Relaxed crystal structures

TlHF2 (I4/mcm), relaxed in r2SCAN:
{"group": "I4/mcm", "cell": {"a": 5.829, "c": 7.201}, "sites": [["Tl", "4a", 0, 0, 0.25], ["H", "4d", 0, 0.5, 0], ["F", "8h", 0.1385, 0.6385, 0]]}

TlF (Pbcm), relaxed in r2SCAN:
{"group": "Pbcm", "cell": {"a": 6.23, "b": 5.568, "c": 5.047}, "sites": [["Tl", "4d", 0.2524, 1.0085, 0.25], ["F", "4d", 0.8658, 0.0773, 0.25]]}

K3TlF4 (Pm-3m), relaxed in r2SCAN:
{"group": "Pm-3m", "cell": {"a": 5.404}, "sites": [["Tl", "1a", 0, 0, 0], ["K", "3c", 0, 0.5, 0.5], ["F", "3d", 0.5, 0, 0], ["F", "1b", 0.5, 0.5, 0.5]]}

K3TlF4 (R3m), relaxed in r2SCAN:
{"group": "R3m", "cell": {"a": 7.66, "c": 9.303}, "sites": [["K", "9b", 0.1682, 0.8318, 0], ["Tl", "3a", 0, 0, 0.6792], ["F", "3a", 0, 0, 0.1627], ["F", "9b", 0.1526, 0.8474, 0.5115]]}

K3TlF4 (I4/mmm), relaxed in r2SCAN:
{"group": "I4/mmm", "cell": {"a": 5.398, "c": 10.801}, "sites": [["Tl", "2a", 0, 0, 0], ["K", "2b", 0, 0, 0.5], ["K", "4d", 0, 0.5, 0.25], ["F", "4c", 0, 0.5, 0], ["F", "4e", 0, 0, 0.2569]]}

K3TlF4 (Fmm2), relaxed in r2SCAN:
{"group": "Fmm2", "cell": {"a": 10.767, "b": 7.666, "c": 7.627}, "sites": [["Tl", "4a", 0, 0, 0.0126], ["K", "4a", 0, 0, 0.504], ["K", "8b", 0.25, 0.25, 0.2503], ["F", "8c", 0, 0.2727, 0.2722], ["F", "8d", 0.257, 0, 0.9977]]}
